Relaxed structures: Fm-3m KBr(100) on I4/mmm Rb2HgO2(001)

4 cells of KBr(100) on 5 of Rb2HgO2(001), with [01-1] along [2-10]; the film is strained by −1.3% and −1.3% in the plane and +0.5% along its normal. The learned potential PET-MAD placed the film on the substrate, for up to three pairs of terminations. DFT then relaxed up to 6 Å on each side of the interface, with the rest of the substrate held and the rest of the film rigid, and the same atoms of each slab alone.

The interface (24 Br, 15 Hg, 24 K, 30 O and 30 Rb atoms), relaxed in r2SCAN+rVV10:
123
Lattice="4.0872 8.1744 0 -8.1744 4.0872 0 0 0 51.84" pbc="T T F"
Rb -2.037 2.052 6.513
Rb -6.124 6.139 6.513
Rb -2.037 6.139 6.513
Rb 2.05 6.139 6.513
Rb -2.037 10.226 6.513
O -8.166 4.098 7.014
O -4.078 4.098 7.014
O 0.009 4.098 7.014
O -4.079 8.185 7.014
O 0.009 8.185 7.014
Hg 0.004 0.006 8.983
Hg -4.083 4.093 8.983
Hg 0.004 4.093 8.983
Hg -4.083 8.18 8.983
Hg 0.004 8.18 8.983
O 0 0 10.952
O -4.087 4.087 10.952
O 0 4.087 10.952
O -4.087 8.174 10.952
O 0 8.174 10.952
Rb -2.044 2.044 11.355
Rb -6.131 6.131 11.355
Rb -2.044 6.131 11.355
Rb 2.044 6.131 11.355
Rb -2.044 10.218 11.355
Rb 0 0 13.713
Rb -4.087 4.087 13.713
Rb 0 4.087 13.713
Rb -4.087 8.174 13.713
Rb 0 8.174 13.713
O -2.044 2.044 14.116
O -6.131 6.131 14.116
O -2.044 6.131 14.116
O 2.044 6.131 14.116
O -2.044 10.218 14.116
Hg -2.044 2.044 16.1
Hg -6.131 6.131 16.1
Hg -2.044 6.131 16.1
Hg 2.044 6.131 16.1
Hg -2.044 10.218 16.1
O -2.044 2.044 18.084
O -6.131 6.131 18.084
O -2.044 6.131 18.084
O 2.044 6.131 18.084
O -2.044 10.218 18.084
Rb 0 0 18.486
Rb -4.087 4.087 18.486
Rb 0 4.087 18.486
Rb -4.087 8.174 18.486
Rb 0 8.174 18.486
Rb -2.044 2.044 20.845
Rb -6.131 6.131 20.845
Rb -2.044 6.131 20.845
Rb 2.044 6.131 20.845
Rb -2.044 10.218 20.845
O -4.089 4.098 21.209
O -4.087 8.164 21.218
O 0.012 8.177 21.206
O 4.078 8.174 21.216
O 0.003 4.088 21.509
Hg -4.094 4.098 23.176
Hg -4.1 8.146 23.184
Hg 0.017 8.172 23.172
Hg 4.066 8.18 23.182
Hg 0.002 4.098 23.475
O -4.102 4.084 25.139
O -4.107 8.145 25.148
O 0.006 8.17 25.134
O 4.066 8.181 25.146
O -0.002 4.108 25.467
Rb -2.139 2.058 25.611
Rb -6.141 6.032 25.6
Rb -2.058 6.21 25.61
Rb 2.132 6.153 25.597
Rb -2.062 10.184 25.551
K 0.061 4.238 28.106
Br -0.973 7.342 28.833
Br -2.992 3.249 28.861
Br -7.082 5.295 28.899
Br -5.035 9.401 28.871
K -4.03 6.336 28.969
K 2.107 8.351 28.979
K -1.964 10.422 29.102
Br 0.069 4.276 32.131
K -0.946 7.302 32.15
K -2.959 3.268 32.161
K -7.099 5.333 32.177
Br -4.022 6.32 32.19
Br 2.107 8.363 32.194
K -5.077 9.374 32.165
Br -1.974 10.405 32.242
Br -2.999 3.253 35.456
K 0.066 4.274 35.456
Br -7.087 5.296 35.456
K -4.021 6.318 35.456
Br -0.956 7.34 35.456
K 2.109 8.362 35.456
Br -5.043 9.384 35.456
K -1.978 10.405 35.456
K -2.999 3.253 38.744
Br 0.066 4.274 38.744
K -7.087 5.296 38.744
Br -4.021 6.318 38.744
K -0.956 7.34 38.744
Br 2.109 8.362 38.744
K -5.043 9.384 38.744
Br -1.978 10.405 38.744
Br -2.994 3.26 42.02
K 0.074 4.28 42.031
Br -7.081 5.303 42.02
K -4.013 6.324 42.031
Br -0.95 7.347 42.02
K 2.117 8.368 42.031
Br -5.037 9.391 42.02
K -1.97 10.411 42.031
K -3 3.256 45.289
Br 0.065 4.281 45.317
K -7.087 5.3 45.289
Br -4.022 6.325 45.317
K -0.956 7.343 45.289
Br 2.108 8.368 45.317
K -5.044 9.387 45.289
Br -1.979 10.412 45.317

The strained slab of Fm-3m KBr(100) alone (24 Br and 24 K atoms), relaxed in r2SCAN+rVV10:
48
Lattice="4.0872 8.1744 0 -8.1744 4.0872 0 0 0 30.24" pbc="T T F"
Br -3.001 3.264 6.899
K 0.063 4.286 6.935
Br -7.091 5.308 6.909
K -4.027 6.323 6.939
Br -0.963 7.353 6.904
K 2.107 8.366 6.943
Br -5.046 9.39 6.915
K -1.981 10.412 6.934
K -2.997 3.255 10.183
Br 0.065 4.288 10.204
K -7.087 5.31 10.198
Br -4.019 6.323 10.206
K -0.954 7.353 10.188
Br 2.114 8.367 10.207
K -5.039 9.385 10.204
Br -1.982 10.418 10.204
Br -3.001 3.249 13.48
K 0.065 4.271 13.48
Br -7.088 5.293 13.48
K -4.022 6.314 13.48
Br -0.957 7.336 13.48
K 2.108 8.358 13.48
Br -5.044 9.38 13.48
K -1.979 10.402 13.48
K -3.001 3.249 16.768
Br 0.065 4.271 16.768
K -7.088 5.293 16.768
Br -4.022 6.314 16.768
K -0.957 7.336 16.768
Br 2.108 8.358 16.768
K -5.044 9.38 16.768
Br -1.979 10.402 16.768
Br -2.995 3.256 20.043
Br -7.082 5.3 20.043
Br -0.951 7.343 20.043
Br -5.038 9.387 20.043
K 0.073 4.277 20.055
K -4.014 6.32 20.055
K 2.116 8.364 20.055
K -1.971 10.407 20.055
K -3.001 3.253 23.313
Br 0.064 4.277 23.341
K -7.088 5.296 23.313
Br -4.024 6.321 23.341
K -0.957 7.34 23.313
Br 2.107 8.364 23.341
K -5.045 9.383 23.313
Br -1.98 10.408 23.341
